Relaxed crystal structures

NaCuPdO2 (Imma), relaxed in r2SCAN+rVV10:
{"group": "Imma", "cell": {"a": 6.146, "b": 6.459, "c": 7.18}, "sites": [["Na", "4e", 0, 0.25, 0.5888], ["Cu", "4a", 0, 0, 0], ["Pd", "4c", 0.25, 0.25, 0.25], ["O", "8h", 0, 0.0423, 0.2505]]}

SrY2PdO5 (P4/mbm), relaxed in r2SCAN+rVV10:
{"group": "P4/mbm", "cell": {"a": 6.434, "c": 5.776}, "sites": [["Sr", "2a", 0, 0, 0], ["Y", "4h", 0.1724, 0.6724, 0.5], ["Pd", "2d", 0, 0.5, 0], ["O", "2b", 0, 0, 0.5], ["O", "8k", 0.3551, 0.8551, 0.2539]]}

Na2PdO3 (C2/m), relaxed in r2SCAN+rVV10:
{"group": "C2/m", "cell": {"a": 5.355, "b": 9.273, "c": 5.56, "beta": 108.99}, "sites": [["Pd", "4g", 0, 0.167, 0], ["Na", "2b", 0, 0.5, 0], ["Na", "2c", 0, 0, 0.5], ["Na", "4h", 0, 0.3415, 0.5], ["O", "4i", 0.2098, 0, 0.2106], ["O", "8j", 0.2522, 0.3186, 0.2107]]}

BaLa2PdO5 (P4/mbm), relaxed in r2SCAN+rVV10:
{"group": "P4/mbm", "cell": {"a": 6.857, "c": 5.916}, "sites": [["Ba", "2a", 0, 0, 0], ["La", "4h", 0.1739, 0.6739, 0.5], ["Pd", "2d", 0, 0.5, 0], ["O", "2b", 0, 0, 0.5], ["O", "8k", 0.3574, 0.8574, 0.2442]]}

BaPdSi2O6 (I4/mmm), relaxed in r2SCAN+rVV10:
{"group": "I4/mmm", "cell": {"a": 7.165, "c": 10.979}, "sites": [["Ba", "4d", 0, 0.5, 0.25], ["Pd", "4e", 0, 0, 0.1301], ["Si", "8h", 0.2761, 0.2761, 0], ["O", "16m", 0.198, 0.198, 0.1277], ["O", "8j", 0.2359, 0.5, 0]]}
